Relaxed surfaces of Mn2B (I4/mcm)

Miller indices refer to the conventional cell with roughly a = 5.1 Å, c = 4.1 Å. A slab's termination, or an adsorbate's site, needn't be the most stable one. Unless it was free, the lattice is the bulk crystal's, which may come from another functional.

A (101) slab (8 B and 16 Mn atoms), relaxed in r2SCAN:
24
Lattice="4.1482 0 0 -1.078 4.0688 0 0 0 26.2323" pbc="T T F"
Mn 3.595 1.522 7.007
Mn 1.471 3.082 7.593
B -0.637 3.724 7.567
Mn 1.561 0.973 8.767
B 3.634 0.406 8.981
Mn -0.551 2.584 9.34
Mn 1.464 3.114 10.398
B 2.515 1.232 10.711
Mn 0.447 0.643 10.94
Mn -0.608 2.612 12.021
B 1.466 2.022 12.281
Mn 2.524 0.138 12.58
Mn 0.382 0.673 13.65
B 0.362 2.858 13.949
Mn 2.436 2.269 14.208
Mn 2.459 0.169 15.289
B -0.687 3.649 15.52
Mn 0.365 1.766 15.832
Mn 2.38 2.296 16.889
B 3.42 0.405 17.248
Mn 0.268 3.907 17.464
Mn 0.357 1.798 18.636
B 2.465 1.156 18.662
Mn 2.381 3.358 19.222

A (211) slab (12 B and 24 Mn atoms, net moment 1.9 μB), relaxed in r2SCAN:
36
Lattice="4.1482 0 0 0.9143 6.5599 0 0 0 25.3826" pbc="T T F"
Mn 3.64 2.686 7.247
B 1.46 5.902 7.285
Mn 3.548 5.398 7.512
Mn 1.653 1.147 7.596
B 3.755 0.619 7.939
Mn 1.515 3.843 7.932
B 2.461 2.378 9.223
Mn 1.48 5.83 9.399
Mn 3.577 4.149 9.615
Mn 0.446 1.894 9.657
Mn 2.587 0.253 9.994
B 1.502 3.741 10.132
B 4.511 5.325 11.217
Mn 2.526 2.272 11.363
Mn 0.477 0.622 11.648
Mn 2.448 4.932 11.709
Mn 4.54 3.268 12.005
B 2.545 0.243 12.182
B 1.459 1.765 13.205
Mn 4.513 5.297 13.384
Mn 3.529 1.39 13.739
Mn 2.448 3.627 13.694
Mn 2.385 6.297 14.01
B 4.547 3.241 14.174
B 3.409 4.841 15.268
Mn 1.415 1.733 15.411
Mn 3.563 0.099 15.717
Mn 1.319 4.418 15.775
Mn 3.438 2.748 16.007
B 2.451 6.206 16.158
B 0.246 1.405 17.497
Mn 3.372 4.775 17.496
Mn 2.338 0.98 17.603
Mn 1.325 3.204 17.957
B 3.382 2.645 18.128
Mn 1.266 5.956 18.173

A (001) slab (10 B and 20 Mn atoms, net moment 10.4 μB), relaxed in r2SCAN with the first 12 atoms held:
30
Lattice="5.0972 0 0 -0.1 5.0962 0 0 0 23.7958" pbc="T T F"
Mn 1.713 0.823 10.312
Mn 4.231 1.715 10.312
Mn 0.77 3.384 10.312
Mn 3.288 4.277 10.312
B 2.495 2.544 11.369
B 4.994 5.093 11.369
Mn 3.369 0.836 12.427
Mn 0.79 1.729 12.427
Mn 4.211 3.372 12.427
Mn 1.632 4.263 12.427
B 2.495 2.544 13.484
B 4.994 5.093 13.484
B 5.077 0.034 7.444
B 2.533 2.528 7.444
Mn 3.371 0.838 8.126
Mn 0.859 1.676 8.139
Mn 4.157 3.44 8.139
Mn 1.598 4.229 8.185
B 5.079 0.009 9.297
B 2.508 2.531 9.297
Mn 1.732 0.805 14.545
Mn 4.241 1.726 14.505
Mn 0.777 3.392 14.512
Mn 3.269 4.295 14.545
B 2.486 2.532 15.497
B 4.982 5.083 15.497
Mn 3.434 0.903 16.689
Mn 1.593 4.224 16.731
Mn 0.885 1.641 16.775
Mn 4.122 3.465 16.775

A (112) slab (12 B and 24 Mn atoms, net moment 6.3 μB), relaxed in r2SCAN:
36
Lattice="4.2092 0 0 0 7.1375 0 0 0 24.601" pbc="T T F"
Mn 1.505 1.786 6.986
Mn 2.572 4.103 7.632
Mn 2.586 6.539 7.675
B 0.478 0.004 7.839
B 0.422 3.529 7.889
Mn 3.616 1.749 8.314
Mn 0.546 5.35 8.841
B 3.679 3.579 9.52
Mn 1.581 0.62 9.587
Mn 1.562 2.95 9.604
B 3.682 7.135 9.56
Mn 2.59 5.353 10.114
Mn 3.707 1.807 10.793
B 2.621 0.007 11.374
B 2.616 3.584 11.396
Mn 0.513 4.217 11.38
Mn 0.503 6.549 11.398
Mn 1.531 1.806 11.993
Mn 2.638 5.375 12.608
B 1.553 0.015 13.205
Mn 3.656 0.649 13.221
Mn 3.666 2.981 13.203
B 1.548 3.576 13.227
Mn 0.462 5.376 13.808
Mn 1.579 1.784 14.487
B 0.487 3.566 15.041
Mn 2.588 4.189 15.014
Mn 2.607 6.519 14.997
B 0.49 0.011 15.081
Mn 3.623 1.782 15.76
Mn 0.553 5.318 16.287
B 3.747 7.098 16.712
B 3.691 3.573 16.762
Mn 1.583 2.97 16.926
Mn 1.597 0.534 16.969
Mn 2.664 5.355 17.615

A (332) slab (20 B and 40 Mn atoms, net moment 8 μB), relaxed in r2SCAN:
60
Lattice="7.1375 0 0 0 7.3137 0 0 0 23.8195" pbc="T T F"
Mn 5.323 2.158 6.807
Mn 4.104 4.491 7.045
Mn 5.336 6.917 7.022
Mn 6.664 4.485 7.07
B 3.672 0.911 7.324
B 6.989 0.927 7.315
Mn 1.758 1.387 8.059
B 3.552 2.541 8.064
B 7.123 2.556 8.069
Mn 2.956 6.409 8.141
Mn 1.774 3.94 8.21
Mn 0.595 6.395 8.175
Mn 5.364 3.304 9.221
Mn 5.355 5.834 9.21
Mn 4.231 0.886 9.333
Mn 6.499 0.922 9.329
B 0.029 4.694 9.332
B 3.582 4.687 9.334
Mn 2.981 2.786 10.241
Mn 1.799 0.35 10.259
Mn 0.595 2.763 10.304
B 0.017 6.397 10.293
B 3.602 6.392 10.317
Mn 1.791 5.186 10.368
B 3.604 0.924 11.399
B 7.131 0.958 11.404
Mn 5.355 2.175 11.381
Mn 4.203 4.558 11.404
Mn 6.546 4.606 11.397
Mn 5.373 6.988 11.43
Mn 1.786 1.494 12.439
B 0.035 2.745 12.42
B 3.563 2.711 12.415
Mn 1.805 3.995 12.39
Mn 0.634 6.424 12.416
Mn 2.977 6.377 12.422
Mn 4.164 0.906 13.516
B 0.033 4.59 13.502
B 3.585 4.586 13.527
Mn 5.36 5.796 13.452
Mn 6.55 0.883 13.579
Mn 5.367 3.319 13.56
Mn 2.931 2.746 14.491
Mn 0.662 2.782 14.486
B 0.013 6.295 14.486
B 3.597 6.288 14.487
Mn 1.795 0.364 14.598
Mn 1.786 5.149 14.61
Mn 4.164 4.587 15.645
Mn 5.342 7.042 15.61
Mn 6.525 4.573 15.679
B 3.554 1.113 15.75
B 7.121 1.127 15.756
Mn 5.327 2.281 15.761
B 3.42 2.741 16.504
B 0.103 2.758 16.496
Mn 3.095 6.497 16.75
Mn 1.767 4.065 16.798
Mn 0.536 6.491 16.775
Mn 1.755 1.51 17.012

A (312) slab (16 B and 32 Mn atoms), relaxed in r2SCAN:
48
Lattice="4.1482 0 0 -0.1637 10.2926 0 0 0 24.5726" pbc="T T F"
B 0.452 9.754 7.245
Mn 0.468 7.488 7.399
Mn 2.505 9.143 7.425
Mn 3.617 2.663 7.929
B 3.756 0.567 8.083
Mn 1.659 1.003 8.107
B 1.396 5.875 8.565
Mn 3.496 5.295 8.727
Mn 1.496 3.674 8.801
Mn 2.525 7.513 9.259
Mn 0.403 9.22 9.308
B 0.443 7.023 9.633
B 2.453 2.016 9.809
Mn 0.42 1.475 10.12
Mn 2.426 10.098 10.125
Mn 3.566 3.688 10.558
Mn 1.459 5.381 10.617
B 1.486 3.184 10.95
B 3.422 8.397 11.047
Mn 3.465 6.212 11.431
Mn 1.356 7.899 11.422
Mn 2.519 1.503 11.884
Mn 0.323 10.107 11.854
B 2.397 9.62 12.25
B 0.348 4.533 12.331
Mn 0.39 2.357 12.697
Mn 2.422 4.045 12.726
Mn 3.429 7.941 13.15
Mn 1.389 6.254 13.158
B 3.471 5.756 13.533
B 1.423 0.676 13.63
Mn 3.492 0.172 14.023
Mn 1.286 8.772 13.963
Mn 2.489 2.386 14.461
Mn 0.319 4.055 14.455
B 0.455 1.844 14.771
B 2.302 7.13 14.947
Mn 2.342 4.932 15.272
Mn 0.22 6.64 15.321
Mn 1.412 0.186 15.779
Mn 3.398 8.857 15.853
B 1.349 8.277 16.015
Mn 1.251 2.856 16.473
B 3.302 3.293 16.495
Mn 3.44 1.197 16.65
Mn 0.241 5.01 17.155
Mn 2.277 6.665 17.181
B 2.294 4.398 17.335

A (110) slab (6 B and 12 Mn atoms, net moment 6 μB), relaxed in r2SCAN with the first 6 atoms held:
18
Lattice="4.1482 0 0 1.9923 3.6385 0 0 0 24.025" pbc="T T F"
Mn 3.602 2.134 10.779
Mn 5.613 3.326 10.779
Mn 1.537 0.911 11.953
B 3.605 0.907 12.599
B 2.527 2.726 12.599
Mn 4.608 2.73 13.246
Mn 0.547 0.324 7.14
Mn 2.587 1.533 7.078
Mn 4.64 2.749 8.26
B 3.551 0.972 8.956
B 2.558 2.647 8.956
Mn 1.523 0.903 9.624
Mn 0.534 0.317 14.369
Mn 2.552 1.512 14.497
Mn 4.55 2.696 15.636
B 3.725 0.776 16.176
B 2.47 2.895 16.176
Mn 1.643 0.974 16.999

A (111) slab (32 B and 64 Mn atoms, net moment 22.3 μB), relaxed in r2SCAN:
96
Lattice="7.1375 0 0 0 11.1593 0 0 0 25.3146" pbc="T T F"
Mn 3.004 3.4 6.979
Mn 0.509 3.537 7
Mn 1.765 5.908 7.417
Mn 5.376 0.324 7.489
B 3.622 1.57 7.928
B 0.014 7.159 7.903
B 3.505 7.204 7.891
B 7.058 1.614 7.956
Mn 5.351 2.837 8.009
Mn 1.767 8.272 8.18
Mn 4.138 5.168 8.407
Mn 6.538 5.188 8.485
Mn 0.565 10.655 8.512
Mn 3.001 10.694 8.493
B 6.926 8.673 8.649
B 3.714 8.688 8.669
Mn 1.769 1.854 8.871
Mn 5.311 7.423 8.89
B 3.573 3.149 9.182
B 7.13 3.126 9.154
Mn 1.797 4.312 9.352
Mn 5.305 9.906 9.416
Mn 4.199 1.188 9.911
Mn 6.507 1.192 9.94
Mn 0.622 6.758 9.934
Mn 2.948 6.754 9.918
Mn 5.405 3.551 10.34
Mn 1.818 9.171 10.352
B 3.57 4.72 10.497
B 0.014 4.8 10.604
B 7.129 10.443 10.676
B 3.625 10.467 10.699
Mn 1.827 0.411 10.772
Mn 5.336 5.99 10.77
Mn 0.647 2.779 11.241
Mn 6.536 8.402 11.198
Mn 3.006 2.774 11.272
Mn 4.166 8.369 11.258
Mn 1.805 5.163 11.737
Mn 5.383 10.717 11.821
B 3.604 0.766 11.942
B 0.028 0.761 11.953
B 3.563 6.428 12.029
B 7.133 6.389 11.974
Mn 5.397 2.014 12.191
Mn 1.792 7.605 12.181
Mn 4.205 4.426 12.597
Mn 6.55 4.38 12.623
Mn 0.636 9.939 12.717
Mn 2.981 9.985 12.692
Mn 1.828 1.192 13.124
Mn 5.361 6.76 13.134
B 7.131 7.937 13.285
B 3.564 7.976 13.34
B 0.035 2.439 13.372
B 3.597 2.445 13.361
Mn 1.814 3.648 13.493
Mn 5.374 9.202 13.577
Mn 6.574 0.432 14.043
Mn 4.216 0.426 14.073
Mn 0.598 5.996 14.057
Mn 2.968 5.963 14.116
Mn 5.396 2.794 14.543
Mn 1.767 8.375 14.545
B 0.056 3.898 14.616
B 3.561 3.922 14.638
B 3.583 9.565 14.711
B 0.001 9.645 14.817
Mn 5.387 5.194 14.963
Mn 1.836 10.814 14.974
Mn 0.63 2.018 15.403
Mn 2.939 2.014 15.375
Mn 4.191 7.607 15.381
Mn 6.517 7.611 15.397
Mn 1.736 4.459 15.899
Mn 5.366 10.053 15.963
B 0.004 0.057 16.132
B 3.561 0.079 16.16
Mn 5.338 1.351 16.444
Mn 1.742 6.942 16.424
B 0.146 5.677 16.645
B 3.357 5.692 16.665
Mn 4.134 3.71 16.802
Mn 6.57 3.671 16.822
Mn 2.969 9.177 16.83
Mn 0.569 9.197 16.908
Mn 5.336 6.093 17.135
Mn 1.782 0.368 17.306
B 0.053 1.635 17.387
B 3.489 1.592 17.359
B 3.583 7.206 17.412
B 7.073 7.161 17.424
Mn 1.808 2.882 17.825
Mn 5.333 8.457 17.898
Mn 4.078 10.828 18.314
Mn 6.573 10.965 18.336

A (321) slab (16 B and 32 Mn atoms, net moment 12.7 μB), relaxed in r2SCAN with the first 19 atoms held:
48
Lattice="4.1482 0 0 -1.2417 9.7973 0 0 0 24.9749" pbc="T T F"
Mn 2.452 7.505 10.478
Mn -0.618 5.336 11.003
B 0.371 7.261 11.077
Mn 3.602 2.658 11.195
Mn 1.465 3.764 11.637
Mn 1.537 1.086 11.83
B -0.707 8.95 11.753
B 3.605 0.842 12.428
Mn 1.374 8.714 12.354
Mn 1.446 6.036 12.546
Mn -0.691 7.142 12.989
B 2.527 2.531 13.104
Mn 3.53 4.464 13.181
Mn 0.46 2.295 13.706
B 1.449 4.22 13.78
Mn -0.71 9.414 13.898
Mn 2.543 0.723 14.341
B 0.371 5.909 14.456
Mn 1.374 7.842 14.533
Mn 0.518 2.168 7.081
Mn 2.525 3.478 7.512
Mn 2.704 0.762 7.707
B 0.381 8.665 7.833
B 0.667 0.265 8.21
Mn 2.467 8.352 8.268
Mn 2.531 5.716 8.449
Mn 0.417 6.829 8.919
Mn 0.468 4.167 9.042
B 3.519 2.334 9.079
Mn 1.45 1.893 9.572
B 2.541 3.853 9.699
Mn 0.351 9.082 9.897
Mn 3.615 0.385 10.3
B 1.408 5.592 10.403
Mn 2.443 5.67 15.082
Mn 2.496 3.031 15.207
B -0.693 7.618 15.152
Mn 0.363 4.07 15.653
B 2.468 9.194 15.786
Mn 0.36 1.419 15.881
B 2.369 1.38 16.447
Mn 0.391 9.112 16.457
Mn 0.385 6.351 16.657
B 1.429 2.859 17.088
Mn 2.439 7.541 17.188
Mn 2.461 4.78 17.374
B 0.42 4.317 17.661
Mn 3.495 2.512 17.913

A (103) slab (16 B and 32 Mn atoms, net moment 5.7 μB), relaxed in r2SCAN:
48
Lattice="5.0972 0 0 -2.3986 7.9314 0 0 0 24.7048" pbc="T T F"
Mn 0.796 1.841 7.118
Mn 3.365 0.915 7.253
B 0.173 5.252 7.521
Mn -0.778 7.087 7.698
Mn 1.865 6.332 8.023
B 2.607 2.746 8.157
Mn 3.518 4.624 8.424
B -0.033 0.351 8.643
Mn 0.946 3.861 8.683
Mn 4.327 2.264 9.187
B 0.109 5.79 9.323
Mn 1.707 1.363 9.439
Mn 0.957 7.704 9.877
B 2.617 3.287 9.969
Mn -1.622 6.833 10.074
Mn 1.835 5.243 10.515
B -0.005 0.84 10.624
Mn -0.761 4.403 10.765
Mn 0.861 2.779 11.236
B 0.104 6.318 11.294
Mn 3.399 1.919 11.457
Mn 1.706 0.318 11.907
B 2.606 3.867 11.981
Mn 1.833 7.414 12.13
Mn -1.621 5.803 12.569
B 0.005 1.419 12.724
Mn 0.899 4.96 12.802
Mn -0.792 3.367 13.246
B 0.106 6.884 13.419
Mn 1.743 2.513 13.477
Mn 3.37 0.885 13.93
B 2.606 4.449 14.089
Mn 0.784 0.039 14.2
Mn 1.846 6.389 14.631
B -0.021 1.994 14.743
Mn -0.751 5.482 14.833
Mn 0.88 3.893 15.269
B 0.104 7.423 15.358
Mn 3.371 3.012 15.544
Mn 1.685 1.421 16.047
B 2.597 4.953 16.006
Mn 4.209 0.618 16.243
B -0.015 2.515 16.543
Mn -1.602 6.86 16.682
Mn 0.978 6.049 16.964
B 0.076 7.861 17.166
Mn -0.902 4.337 17.483
Mn 1.704 3.556 17.638

A (310) slab (14 B and 28 Mn atoms, net moment 12 μB), relaxed in r2SCAN:
42
Lattice="4.2293 0 0 2.1146 8.0118 0 0 0 24.5662" pbc="T T F"
Mn 2.115 7.847 6.944
Mn 2.115 5.072 6.997
Mn 2.115 1.293 7.644
B 1.24 3.168 7.57
B 2.989 3.168 7.57
Mn 4.229 6.686 7.639
Mn 4.229 4.485 8.617
Mn 4.229 1.915 8.766
B 0.978 0.022 9.014
B 3.251 0.022 9.014
Mn 2.115 6.128 9.221
Mn 2.115 3.47 9.468
Mn 2.115 1.372 10.377
Mn 4.229 6.741 10.365
B 3.241 4.843 10.632
B 5.218 4.843 10.632
Mn 4.229 0.276 10.933
Mn 4.229 2.948 10.912
Mn 2.115 6.199 12.002
Mn 2.115 3.56 12.058
B 1.088 1.657 12.27
B 3.141 1.657 12.27
Mn 4.229 5.112 12.546
Mn 4.229 7.737 12.533
Mn 4.229 3.022 13.629
Mn 4.229 0.369 13.666
B 3.041 6.485 13.945
B 5.418 6.485 13.945
Mn 2.115 1.973 14.196
Mn 2.115 4.596 14.168
Mn 4.229 7.848 15.118
Mn 4.229 5.235 15.307
B 0.951 3.286 15.571
B 3.278 3.286 15.571
Mn 4.229 1.33 15.788
Mn 2.115 6.814 15.947
Mn 2.115 2.01 16.944
Mn 2.115 4.633 16.877
B 1.22 0.133 16.997
B 3.009 0.133 16.997
Mn 4.229 3.438 17.628
Mn 4.229 6.258 17.571
